Relaxed point defects in Bi2ZrO5 (Pnma)

Each is one defect in a periodic cell, named by the atoms that it adds and removes. Nearby atoms may have rearranged, and its site needn't be the most stable one. Unless it was free, the lattice is the bulk crystal's, which may come from another functional.

Fe in place of one Bi atom (Bi31FeO80Zr16, charge +1, atomic moments summing to 3.8 μB), loosely relaxed in r2SCAN:
128
Lattice="0 0 -12.5591 9.9429 6.846 -6.2795 9.9429 -6.846 -6.2795" pbc="T T T"
Bi 16.666 0.04 -22.1
O 14.845 1.73 -21.403
O 18.996 -0.173 -20.968
O 13.961 -3.306 -19.769
O 14.048 -0.223 -19.778
O 16.966 1.726 -19.848
O 13.981 3.66 -19.766
O 16.727 -1.714 -19.669
Zr 14.868 1.714 -19.204
Bi 18.11 0.026 -18.916
Bi 11.614 -3.508 -18.772
Bi 11.726 3.619 -18.806
Bi 11.675 0.047 -18.724
Zr 14.884 -1.733 -18.432
O 9.977 -1.65 -18.306
O 10.237 5.54 -18.323
O 13.032 1.787 -18.011
O 15.731 0.196 -17.866
O 12.824 -1.758 -17.811
O 7.967 5.206 -16.795
O 7.88 -1.721 -16.741
O 10.796 0.242 -16.657
O 10.714 3.345 -16.732
O 10.77 -3.609 -16.648
O 8.098 1.742 -16.586
O 8.086 -5.094 -16.497
O 14.966 -1.713 -16.22
Zr 9.958 -1.689 -16.102
Zr 9.971 5.196 -16.015
Bi 16.645 -0.081 -15.789
Bi 6.643 0.045 -15.836
Bi 6.694 3.456 -15.826
Bi 6.704 -3.38 -15.74
Bi 13.166 -3.351 -15.583
Bi 13.189 0.045 -15.604
Bi 13.209 3.458 -15.579
Zr 9.914 1.754 -15.353
O 4.959 1.806 -15.252
Zr 9.91 -5.081 -15.243
O 14.83 1.752 -15.179
O 11.816 -1.685 -14.855
O 9.098 -0.171 -14.761
O 19.003 -0.205 -14.781
O 11.817 5.157 -14.823
O 9.09 -3.165 -14.708
O 11.984 1.763 -14.7
O 9.109 3.678 -14.721
O 12.014 -5.055 -14.608
O 4.4 -0.225 -13.686
O 7.003 1.719 -13.618
O 16.994 1.733 -13.601
O 14.078 -3.198 -13.531
O 14.092 -0.187 -13.548
O 14.086 3.638 -13.528
O 6.828 -1.726 -13.386
O 16.784 -1.732 -13.435
O 9.879 -5.108 -13.061
O 9.849 1.736 -13.119
Zr 4.981 1.683 -13.01
Zr 14.911 1.711 -12.938
Bi 18.202 -0.07 -12.687
Bi 8.257 0.023 -12.702
Bi 8.217 3.468 -12.679
Bi 8.215 -3.389 -12.612
Bi 11.661 -3.466 -12.486
Bi 11.654 3.385 -12.476
Bi 11.681 -0.031 -12.435
Zr 4.991 -1.668 -12.218
Zr 14.949 -1.698 -12.187
O 10.01 -1.667 -12.032
Fe 1.523 0.101 -12.034
O 10.002 5.069 -12.042
O 2.858 1.411 -11.884
O 2.821 -1.347 -11.728
O 13.097 1.723 -11.692
O 5.809 -3.627 -11.607
O 5.795 0.222 -11.576
O 15.766 0.217 -11.608
O 5.722 3.174 -11.586
O 12.875 -1.687 -11.537
O 7.87 5.111 -10.465
O 10.722 -3.661 -10.446
O 7.909 -1.783 -10.411
O 10.815 0.17 -10.361
O 10.795 3.165 -10.399
O 8.078 -5.146 -10.296
O 8.076 1.65 -10.256
O 0.901 0.266 -10.197
O 4.967 -1.714 -10
O 15.008 -1.716 -9.971
Zr 9.98 -1.749 -9.788
Zr 9.946 5.078 -9.831
Bi 6.673 -3.518 -9.547
Bi 6.702 -0.059 -9.542
Bi 6.661 3.338 -9.54
Bi 13.199 -3.5 -9.356
Bi 13.18 3.312 -9.373
Bi 13.192 -0.094 -9.293
Bi 3.247 0.039 -9.329
Zr 9.966 -5.201 -9.102
Zr 9.924 1.673 -9.031
O 4.932 1.708 -8.887
O 11.796 -1.744 -8.581
O 11.78 5.064 -8.599
O 11.988 -5.116 -8.475
O 9.099 -0.263 -8.457
O 9.115 3.601 -8.473
O 11.998 1.699 -8.384
O 9.253 -3.373 -8.323
O 7.042 1.764 -7.322
O 4.136 -0.209 -7.247
O 6.866 -1.789 -7.098
O 9.858 1.661 -6.836
Zr 4.94 1.712 -6.686
O 10.278 -5.591 -6.564
Bi 8.285 -0.049 -6.379
Bi 8.199 3.338 -6.404
Bi 8.123 -3.409 -6.318
Bi 1.728 -0.031 -6.199
Zr 4.975 -1.705 -5.881
O 3.109 1.715 -5.46
O 5.817 0.216 -5.353
O 5.861 -3.623 -5.307
O 2.908 -1.723 -5.256
O 5.872 3.232 -5.349
O 0.83 0.152 -4.141
O 5.033 -1.688 -3.697
Bi 3.198 -0.129 -2.974

Fe in place of one Bi atom (Bi31FeO80Zr16, charge -3, atomic moments summing to 2.2 μB), loosely relaxed in r2SCAN:
128
Lattice="0 0 -12.5591 9.9429 6.846 -6.2795 9.9429 -6.846 -6.2795" pbc="T T T"
Bi 16.608 0.082 -22.13
O 14.84 1.679 -21.448
O 19.012 -0.216 -21.013
O 16.969 1.693 -19.879
O 14.119 -3.218 -19.85
O 14.08 -0.231 -19.817
O 14.072 3.622 -19.829
O 16.761 -1.744 -19.694
Zr 14.867 1.697 -19.217
Bi 18.146 -0.045 -18.954
Bi 11.628 3.608 -18.882
Bi 11.631 -3.468 -18.788
Bi 11.666 0.068 -18.723
Zr 14.917 -1.719 -18.449
O 9.931 5.05 -18.398
O 10.004 -1.681 -18.298
O 13.091 1.696 -17.998
O 15.752 0.179 -17.86
O 12.865 -1.724 -17.826
O 10.768 -3.639 -16.694
O 7.878 -1.709 -16.719
O 10.779 0.225 -16.676
O 10.768 3.228 -16.678
O 7.871 5.115 -16.743
O 8.065 -5.081 -16.567
O 8.08 1.741 -16.524
O 14.969 -1.728 -16.204
Zr 9.963 -1.71 -16.114
Zr 9.952 5.135 -16.098
Bi 6.716 -3.359 -15.763
Bi 6.663 0.063 -15.781
Bi 16.661 -0.023 -15.743
Bi 13.127 3.388 -15.661
Bi 6.71 3.493 -15.748
Bi 13.181 -3.457 -15.635
Bi 13.219 -0.036 -15.608
Zr 9.914 -5.168 -15.334
Zr 9.914 1.726 -15.329
O 4.879 1.649 -15.157
O 14.853 1.737 -15.196
O 11.794 -1.711 -14.875
O 11.731 5.098 -14.873
O 9.119 -0.207 -14.755
O 11.972 -5.179 -14.736
O 9.092 -3.228 -14.749
O 19.055 -0.211 -14.724
O 11.996 1.701 -14.676
O 9.056 3.631 -14.731
O 7.025 1.73 -13.589
O 16.956 1.763 -13.59
O 14.055 -3.207 -13.526
O 4.131 -0.205 -13.45
O 14.084 -0.184 -13.545
O 14.051 3.654 -13.527
O 6.817 -1.743 -13.417
O 16.772 -1.734 -13.387
O 9.878 -5.155 -13.092
O 9.87 1.715 -13.108
Zr 14.921 1.745 -12.959
Zr 4.959 1.725 -12.948
Bi 8.226 -3.47 -12.662
Bi 8.215 -0.055 -12.682
Bi 18.527 0.026 -12.598
Bi 8.23 3.395 -12.635
Bi 11.681 -3.369 -12.499
Bi 11.665 0.052 -12.452
Bi 11.685 3.466 -12.495
Zr 4.982 -1.717 -12.171
Zr 14.973 -1.68 -12.191
O 10.008 -1.703 -12.048
O 10.005 5.143 -12.013
Fe 2.288 0.129 -11.681
O 13.05 1.745 -11.709
O 3.147 1.856 -11.739
O 5.822 -3.664 -11.615
O 2.879 -1.779 -11.555
O 5.86 0.199 -11.605
O 15.691 0.249 -11.589
O 5.811 3.214 -11.578
O 12.859 -1.694 -11.543
O 7.879 -1.712 -10.488
O 0.606 0.191 -10.492
O 10.766 -3.635 -10.414
O 10.765 0.2 -10.385
O 10.77 3.197 -10.397
O 7.883 5.125 -10.418
O 8.084 -5.169 -10.259
O 8.076 1.701 -10.264
O 5.041 -1.765 -10.004
O 14.994 -1.675 -9.961
Zr 9.947 -1.728 -9.831
Zr 9.957 5.096 -9.81
Bi 6.65 -3.465 -9.537
Bi 6.733 -0.022 -9.532
Bi 6.669 3.397 -9.497
Bi 13.198 -3.495 -9.372
Bi 13.196 3.334 -9.379
Bi 3.342 -0.072 -9.275
Bi 13.186 -0.086 -9.325
Zr 9.917 -5.119 -9.038
Zr 9.913 1.694 -9.027
O 4.876 1.716 -8.879
O 11.789 -1.747 -8.616
O 9.082 -3.197 -8.486
O 9.055 -0.228 -8.48
O 11.756 5.003 -8.527
O 11.981 -5.076 -8.396
O 11.995 1.693 -8.419
O 9.094 3.61 -8.449
O 6.994 1.685 -7.327
O 6.779 -1.689 -7.127
O 4.135 -0.148 -7.042
O 9.848 -5.067 -6.86
O 9.855 1.651 -6.846
Zr 4.962 1.743 -6.629
Bi 8.166 -3.408 -6.395
Bi 8.209 0.009 -6.372
Bi 8.189 3.463 -6.359
Bi 1.749 0.056 -6.122
Zr 4.988 -1.676 -5.835
O 3.098 1.787 -5.388
O 5.8 -3.607 -5.291
O 5.876 0.239 -5.269
O 5.797 3.235 -5.291
O 2.897 -1.737 -5.205
O 0.848 0.182 -4.055
O 5.033 -1.667 -3.645
Bi 3.159 -0.08 -2.86

Fe in place of one Bi atom (Bi31FeO80Zr16, charge -2, atomic moments summing to 3 μB), loosely relaxed in r2SCAN:
128
Lattice="0 0 -12.5591 9.9429 6.846 -6.2795 9.9429 -6.846 -6.2795" pbc="T T T"
Bi 16.625 0.06 -22.142
O 14.839 1.7 -21.45
O 19.014 -0.232 -21.011
O 14.134 -3.197 -19.852
O 16.959 1.719 -19.863
O 14.074 -0.201 -19.811
O 14.075 3.657 -19.83
O 16.766 -1.737 -19.692
Zr 14.868 1.734 -19.214
Bi 18.144 -0.056 -18.966
Bi 11.607 3.613 -18.879
Bi 11.62 -3.479 -18.771
Bi 11.677 0.062 -18.709
Zr 14.921 -1.701 -18.448
O 9.93 5.041 -18.362
O 10.008 -1.715 -18.306
O 13.077 1.717 -17.985
O 15.757 0.213 -17.876
O 12.869 -1.707 -17.822
O 10.78 -3.659 -16.687
O 7.885 -1.726 -16.722
O 10.773 0.197 -16.667
O 10.795 3.193 -16.68
O 7.869 5.11 -16.73
O 8.097 -5.105 -16.567
O 8.083 1.732 -16.531
O 14.99 -1.679 -16.212
Zr 9.965 -1.735 -16.107
Zr 9.964 5.12 -16.107
Bi 6.714 -3.389 -15.769
Bi 6.669 0.043 -15.796
Bi 16.637 0.073 -15.777
Bi 13.192 -3.541 -15.668
Bi 13.09 3.309 -15.727
Bi 6.722 3.479 -15.744
Bi 13.21 -0.117 -15.587
Zr 9.931 -5.192 -15.334
Zr 9.906 1.707 -15.323
O 14.87 1.679 -15.197
O 4.88 1.615 -15.117
O 11.795 -1.759 -14.868
O 11.706 4.956 -14.821
O 11.98 -5.123 -14.687
O 9.101 -3.237 -14.733
O 9.114 -0.224 -14.748
O 19.066 -0.19 -14.749
O 11.994 1.686 -14.677
O 9.044 3.614 -14.742
O 16.976 1.717 -13.596
O 7.036 1.752 -13.59
O 14.082 -3.234 -13.543
O 14.088 -0.216 -13.535
O 14.056 3.623 -13.514
O 6.807 -1.731 -13.395
O 16.794 -1.721 -13.389
O 4.007 -0.166 -13.363
O 9.871 -5.169 -13.087
O 9.877 1.711 -13.115
Zr 14.918 1.726 -12.969
Zr 4.977 1.756 -12.928
Bi 8.246 -3.48 -12.656
Bi 8.21 -0.067 -12.683
Bi 18.47 0.007 -12.654
Bi 8.255 3.377 -12.631
Bi 11.707 -3.366 -12.518
Bi 11.728 3.485 -12.54
Bi 11.668 0.066 -12.448
Zr 14.977 -1.702 -12.189
Zr 4.967 -1.682 -12.135
O 10.008 -1.699 -12.055
O 10.024 5.171 -12.028
Fe 2.429 0.101 -11.719
O 13.062 1.721 -11.72
O 3.17 1.882 -11.684
O 5.777 -3.619 -11.57
O 5.902 0.228 -11.638
O 15.71 0.232 -11.594
O 5.822 3.241 -11.572
O 2.881 -1.826 -11.494
O 12.87 -1.708 -11.547
O 7.879 -1.701 -10.487
O 10.775 -3.621 -10.421
O 0.762 0.154 -10.39
O 10.769 0.213 -10.403
O 10.761 3.211 -10.407
O 7.896 5.115 -10.437
O 8.076 -5.099 -10.263
O 8.09 1.761 -10.276
O 5.05 -1.655 -9.959
O 14.997 -1.679 -9.957
Zr 9.955 -1.716 -9.836
Zr 9.969 5.101 -9.819
Bi 6.663 -3.371 -9.507
Bi 6.713 0.064 -9.539
Bi 6.711 3.487 -9.485
Bi 13.203 -3.444 -9.357
Bi 13.2 3.384 -9.368
Bi 13.205 -0.036 -9.31
Bi 3.272 -0.143 -9.215
Zr 9.918 -5.087 -9.04
Zr 9.923 1.723 -9.038
O 4.853 1.625 -8.891
O 11.808 -1.74 -8.624
O 9.078 -3.175 -8.488
O 9.08 -0.207 -8.493
O 11.75 5.015 -8.53
O 11.978 -5.054 -8.394
O 11.999 1.708 -8.417
O 9.078 3.632 -8.449
O 7 1.68 -7.334
O 6.793 -1.697 -7.136
O 4.173 -0.183 -7.054
O 9.842 -5.053 -6.863
O 9.855 1.681 -6.844
Zr 4.968 1.72 -6.634
Bi 8.177 -3.429 -6.384
Bi 8.23 -0.007 -6.406
Bi 8.192 3.435 -6.341
Bi 1.743 0.065 -6.102
Zr 4.999 -1.701 -5.844
O 3.113 1.78 -5.399
O 5.825 -3.633 -5.293
O 5.88 0.223 -5.268
O 5.814 3.221 -5.293
O 2.909 -1.733 -5.211
O 0.863 0.201 -4.062
O 5.046 -1.697 -3.64
Bi 3.17 -0.032 -2.828

Fe in place of one Bi atom (Bi31FeO80Zr16, atomic moments summing to 4.8 μB), loosely relaxed in r2SCAN:
128
Lattice="0 0 -12.5591 9.9429 6.846 -6.2795 9.9429 -6.846 -6.2795" pbc="T T T"
Bi 16.649 0.06 -22.106
O 14.841 1.718 -21.421
O 19.016 -0.162 -20.976
O 16.966 1.727 -19.851
O 14.01 -3.255 -19.809
O 14.062 -0.217 -19.786
O 14.017 3.649 -19.792
O 16.743 -1.702 -19.68
Zr 14.87 1.718 -19.2
Bi 18.116 0.044 -18.922
Bi 11.659 -3.431 -18.775
Bi 11.681 3.738 -18.816
Bi 11.683 0.129 -18.719
Zr 14.899 -1.724 -18.441
O 9.975 -1.628 -18.305
O 10.156 5.422 -18.334
O 13.076 1.762 -17.983
O 15.753 0.19 -17.864
O 12.839 -1.745 -17.814
O 7.931 5.19 -16.77
O 10.765 -3.591 -16.661
O 7.88 -1.716 -16.737
O 10.797 0.259 -16.654
O 10.739 3.33 -16.705
O 8.092 1.746 -16.575
O 8.086 -5.083 -16.51
O 14.965 -1.731 -16.226
Zr 9.959 -1.674 -16.106
Zr 9.96 5.19 -16.05
Bi 16.658 -0.095 -15.778
Bi 6.651 0.061 -15.831
Bi 6.691 3.468 -15.814
Bi 6.701 -3.371 -15.749
Bi 13.161 -3.357 -15.583
Bi 13.199 0.044 -15.61
Bi 13.201 3.454 -15.598
Zr 9.916 1.762 -15.341
Zr 9.904 -5.071 -15.247
O 4.937 1.769 -15.234
O 14.833 1.754 -15.183
O 11.807 -1.673 -14.856
O 11.802 5.182 -14.852
O 18.979 -0.256 -14.784
O 9.097 -0.162 -14.757
O 9.093 -3.158 -14.708
O 11.994 1.757 -14.691
O 9.097 3.683 -14.731
O 11.994 -5.077 -14.628
O 4.368 -0.229 -13.653
O 14.095 -0.193 -13.555
O 7.007 1.712 -13.611
O 16.987 1.738 -13.611
O 14.081 -3.207 -13.53
O 14.074 3.634 -13.524
O 16.782 -1.754 -13.424
O 6.835 -1.708 -13.395
O 9.878 -5.097 -13.051
O 9.858 1.751 -13.118
Zr 4.926 1.697 -12.982
Zr 14.914 1.71 -12.946
Bi 18.241 -0.09 -12.68
Bi 8.223 0.05 -12.695
Bi 8.21 3.473 -12.68
Bi 8.207 -3.366 -12.623
Bi 11.644 -3.486 -12.459
Bi 11.66 3.364 -12.469
Bi 11.668 -0.057 -12.444
Zr 4.978 -1.675 -12.195
Zr 14.952 -1.703 -12.191
O 10.023 -1.725 -12.022
Fe 1.524 0.199 -12.035
O 10.009 5.083 -12.03
O 2.963 1.566 -11.872
O 2.855 -1.414 -11.704
O 13.08 1.703 -11.709
O 5.805 -3.621 -11.598
O 5.814 0.214 -11.577
O 15.752 0.22 -11.609
O 5.752 3.183 -11.601
O 12.878 -1.69 -11.54
O 7.871 5.094 -10.469
O 10.76 -3.682 -10.402
O 7.903 -1.776 -10.427
O 10.798 0.158 -10.375
O 10.787 3.156 -10.399
O 8.079 -5.175 -10.259
O 0.833 0.299 -10.278
O 8.08 1.645 -10.264
O 4.97 -1.695 -9.974
O 15.013 -1.703 -9.971
Zr 9.98 -1.77 -9.792
Zr 9.948 5.068 -9.828
Bi 6.698 -3.546 -9.526
Bi 6.707 -0.08 -9.533
Bi 6.66 3.322 -9.541
Bi 13.206 -3.504 -9.376
Bi 13.191 3.309 -9.352
Bi 13.191 -0.103 -9.298
Bi 3.268 0.034 -9.33
Zr 9.98 -5.224 -9.004
Zr 9.922 1.659 -9.036
O 4.914 1.711 -8.895
O 11.798 -1.754 -8.586
O 11.774 5.05 -8.56
O 12.036 -5.13 -8.458
O 9.095 -0.275 -8.462
O 9.114 3.584 -8.466
O 9.198 -3.344 -8.366
O 11.996 1.676 -8.393
O 4.137 -0.215 -7.259
O 7.027 1.755 -7.324
O 6.864 -1.802 -7.097
O 9.852 1.637 -6.838
O 10.169 -5.498 -6.734
Zr 4.944 1.71 -6.68
Bi 8.283 -0.069 -6.384
Bi 8.2 3.329 -6.399
Bi 8.149 -3.441 -6.331
Bi 1.724 -0.05 -6.176
Zr 4.98 -1.716 -5.883
O 3.119 1.695 -5.446
O 5.854 -3.631 -5.307
O 2.913 -1.725 -5.251
O 5.806 0.208 -5.347
O 5.846 3.223 -5.329
O 0.84 0.144 -4.095
O 5.041 -1.705 -3.694
Bi 3.217 -0.128 -2.973

Ni in place of one Bi atom (Bi31NiO80Zr16, charge -1, atomic moments summing to 1.9 μB), loosely relaxed in r2SCAN:
128
Lattice="0 0 -12.5591 9.9429 6.846 -6.2795 9.9429 -6.846 -6.2795" pbc="T T T"
Bi 16.622 0.11 -22.111
O 14.853 1.665 -21.436
O 19.006 -0.186 -20.982
O 16.964 1.694 -19.859
O 14.025 -3.29 -19.788
O 14.064 -0.256 -19.808
O 14.039 3.599 -19.814
O 16.748 -1.74 -19.674
Zr 14.865 1.678 -19.213
Bi 18.112 -0.037 -18.924
Bi 11.686 -0.049 -18.754
Bi 11.681 3.548 -18.781
Bi 11.655 -3.691 -18.744
Zr 14.896 -1.75 -18.433
O 9.966 -1.632 -18.31
O 10.169 5.385 -18.343
O 13.058 1.718 -18.007
O 15.733 0.161 -17.853
O 12.863 -1.709 -17.789
O 7.933 5.156 -16.765
O 10.752 -3.618 -16.655
O 7.877 -1.698 -16.73
O 10.811 0.237 -16.674
O 10.737 3.305 -16.699
O 8.097 1.763 -16.574
O 8.079 -5.073 -16.525
O 14.977 -1.762 -16.203
Zr 9.957 -1.683 -16.115
Zr 9.974 5.198 -16.06
Bi 6.708 -3.328 -15.774
Bi 6.65 0.104 -15.832
Bi 6.719 3.524 -15.811
Bi 16.652 -0.116 -15.739
Bi 13.189 -3.277 -15.589
Bi 13.191 0.131 -15.648
Bi 13.21 3.549 -15.598
Zr 9.913 -5.11 -15.269
Zr 9.921 1.749 -15.344
O 4.903 1.697 -15.192
O 14.848 1.782 -15.194
O 11.808 -1.655 -14.868
O 9.113 -0.178 -14.762
O 11.799 5.182 -14.833
O 9.082 -3.182 -14.716
O 19.029 -0.234 -14.745
O 11.99 1.754 -14.697
O 9.088 3.658 -14.721
O 12.007 -5.08 -14.628
O 4.261 -0.277 -13.581
O 14.098 -0.159 -13.562
O 7.009 1.692 -13.595
O 16.968 1.768 -13.608
O 14.077 -3.168 -13.529
O 14.07 3.67 -13.523
O 6.835 -1.741 -13.407
O 16.788 -1.714 -13.421
O 9.881 -5.114 -13.066
O 9.863 1.732 -13.116
Zr 4.931 1.651 -12.961
Zr 14.919 1.742 -12.956
Bi 8.226 -0.033 -12.691
Bi 18.369 -0.049 -12.65
Bi 8.217 3.395 -12.672
Bi 8.213 -3.439 -12.644
Bi 11.665 -3.422 -12.47
Bi 11.684 0.009 -12.469
Bi 11.668 3.425 -12.485
Zr 4.984 -1.727 -12.177
Zr 14.97 -1.662 -12.199
O 10.018 -1.716 -12.041
Ni 1.729 -0.084 -11.993
O 10.009 5.121 -12.026
O 3.013 1.505 -11.805
O 13.057 1.73 -11.729
O 5.803 -3.66 -11.607
O 2.913 -1.659 -11.569
O 5.812 0.172 -11.579
O 15.724 0.259 -11.595
O 5.754 3.158 -11.591
O 12.877 -1.671 -11.548
O 7.891 -1.725 -10.471
O 7.881 5.122 -10.45
O 10.776 -3.657 -10.409
O 10.787 0.183 -10.396
O 10.789 3.184 -10.415
O 8.082 -5.201 -10.254
O 0.83 0.265 -10.272
O 8.088 1.646 -10.275
O 15.008 -1.684 -9.969
O 5.024 -1.745 -9.943
Zr 9.968 -1.741 -9.819
Zr 9.965 5.086 -9.822
Bi 6.691 -3.55 -9.527
Bi 6.703 -0.112 -9.518
Bi 6.675 3.301 -9.542
Bi 13.188 3.317 -9.354
Bi 13.197 -3.509 -9.332
Bi 13.193 -0.099 -9.329
Bi 3.238 0.131 -9.321
Zr 9.937 -5.166 -9.031
Zr 9.924 1.676 -9.041
O 4.904 1.745 -8.889
O 11.795 -1.739 -8.606
O 11.79 5.033 -8.583
O 9.11 -3.257 -8.464
O 9.092 -0.256 -8.468
O 9.106 3.6 -8.487
O 11.989 -5.101 -8.385
O 12 1.693 -8.418
O 7.021 1.783 -7.328
O 4.12 -0.168 -7.245
O 6.822 -1.725 -7.13
O 9.839 1.661 -6.859
O 9.921 -5.179 -6.799
Zr 4.941 1.745 -6.676
Bi 8.194 -3.427 -6.386
Bi 8.272 -0.038 -6.384
Bi 8.196 3.381 -6.41
Bi 1.722 0.016 -6.154
Zr 4.991 -1.677 -5.892
O 3.123 1.745 -5.433
O 5.81 -3.59 -5.297
O 2.911 -1.704 -5.251
O 5.813 0.255 -5.343
O 5.854 3.257 -5.332
O 0.842 0.176 -4.084
O 5.034 -1.638 -3.684
Bi 3.21 -0.122 -2.945

Ni in place of one Bi atom (Bi31NiO80Zr16, charge +1, atomic moments summing to 1.9 μB), loosely relaxed in r2SCAN:
128
Lattice="0 0 -12.5591 9.9429 6.846 -6.2795 9.9429 -6.846 -6.2795" pbc="T T T"
Bi 16.647 0.048 -22.111
O 14.862 1.697 -21.434
O 19.042 -0.184 -20.971
O 16.975 1.707 -19.858
O 14.054 -0.236 -19.806
O 14.018 3.623 -19.793
O 13.99 -3.308 -19.746
O 16.747 -1.731 -19.675
Zr 14.873 1.693 -19.22
Bi 18.119 -0.011 -18.923
Bi 11.68 -0.072 -18.756
Bi 11.701 3.5 -18.781
Bi 11.626 -3.707 -18.727
Zr 14.884 -1.74 -18.428
O 9.971 -1.685 -18.332
O 10.277 5.481 -18.288
O 13.034 1.741 -18.023
O 15.727 0.181 -17.864
O 12.853 -1.698 -17.779
O 7.956 5.164 -16.774
O 7.878 -1.704 -16.734
O 10.791 0.211 -16.679
O 10.718 3.295 -16.723
O 10.754 -3.631 -16.64
O 8.092 1.735 -16.581
O 8.085 -5.102 -16.524
O 14.971 -1.735 -16.197
Zr 9.954 -1.695 -16.112
Zr 9.978 5.176 -16.029
Bi 6.694 -3.387 -15.795
Bi 16.647 -0.058 -15.772
Bi 6.646 0.042 -15.826
Bi 6.707 3.462 -15.825
Bi 13.179 -3.346 -15.567
Bi 13.186 0.043 -15.631
Bi 13.218 3.468 -15.589
Zr 9.92 1.732 -15.358
Zr 9.905 -5.088 -15.252
O 4.929 1.765 -15.216
O 14.843 1.759 -15.19
O 11.815 -1.683 -14.859
O 9.111 -0.187 -14.757
O 19.015 -0.218 -14.756
O 11.809 5.159 -14.845
O 9.089 -3.189 -14.712
O 11.989 1.75 -14.709
O 9.106 3.65 -14.721
O 12.003 -5.088 -14.622
O 4.353 -0.251 -13.646
O 14.094 -0.181 -13.554
O 7.01 1.706 -13.601
O 16.99 1.714 -13.603
O 14.069 -3.196 -13.523
O 14.07 3.646 -13.535
O 6.839 -1.728 -13.401
O 16.776 -1.715 -13.434
O 9.861 1.721 -13.11
O 9.876 -5.106 -13.043
Zr 4.962 1.658 -12.977
Zr 14.915 1.722 -12.95
Bi 8.249 -0.005 -12.696
Bi 18.284 -0.001 -12.672
Bi 8.216 3.429 -12.675
Bi 8.204 -3.42 -12.634
Bi 11.682 -0.002 -12.459
Bi 11.662 3.416 -12.481
Bi 11.661 -3.431 -12.447
Zr 5.002 -1.701 -12.21
Zr 14.96 -1.681 -12.197
O 10.016 -1.698 -12.04
O 10.002 5.115 -12.038
Ni 1.667 -0.094 -11.909
O 2.921 1.373 -11.806
O 13.067 1.724 -11.726
O 5.815 -3.638 -11.61
O 2.883 -1.535 -11.65
O 5.812 0.201 -11.582
O 15.744 0.232 -11.594
O 5.745 3.175 -11.579
O 12.874 -1.678 -11.537
O 7.886 -1.73 -10.462
O 7.868 5.122 -10.464
O 10.776 -3.636 -10.394
O 10.796 0.195 -10.391
O 10.795 3.193 -10.408
O 8.076 -5.16 -10.27
O 0.838 0.273 -10.29
O 8.083 1.672 -10.274
O 4.998 -1.718 -9.97
O 15.017 -1.712 -9.967
Zr 9.971 -1.724 -9.804
Zr 9.959 5.102 -9.821
Bi 6.695 -3.491 -9.54
Bi 6.714 -0.052 -9.536
Bi 6.678 3.364 -9.543
Bi 13.18 3.36 -9.36
Bi 13.19 -3.469 -9.309
Bi 13.191 -0.055 -9.323
Bi 3.267 0.055 -9.312
Zr 9.933 -5.16 -9.027
Zr 9.925 1.694 -9.041
O 4.91 1.72 -8.879
O 11.793 -1.705 -8.584
O 11.794 5.06 -8.605
O 9.09 -0.232 -8.467
O 9.104 3.617 -8.485
O 11.992 -5.105 -8.394
O 9.115 -3.252 -8.448
O 12.005 1.705 -8.406
O 7.041 1.771 -7.319
O 4.123 -0.19 -7.237
O 6.835 -1.718 -7.124
O 9.929 -5.191 -6.78
O 9.854 1.691 -6.845
Zr 4.94 1.722 -6.666
Bi 8.2 -3.409 -6.387
Bi 8.266 -0.029 -6.381
Bi 8.183 3.383 -6.415
Bi 1.719 0.005 -6.163
Zr 4.987 -1.694 -5.895
O 3.119 1.73 -5.436
O 5.88 3.242 -5.351
O 5.82 -3.614 -5.318
O 2.905 -1.715 -5.257
O 5.82 0.23 -5.34
O 0.836 0.187 -4.094
O 5.036 -1.678 -3.694
Bi 3.195 -0.087 -2.956
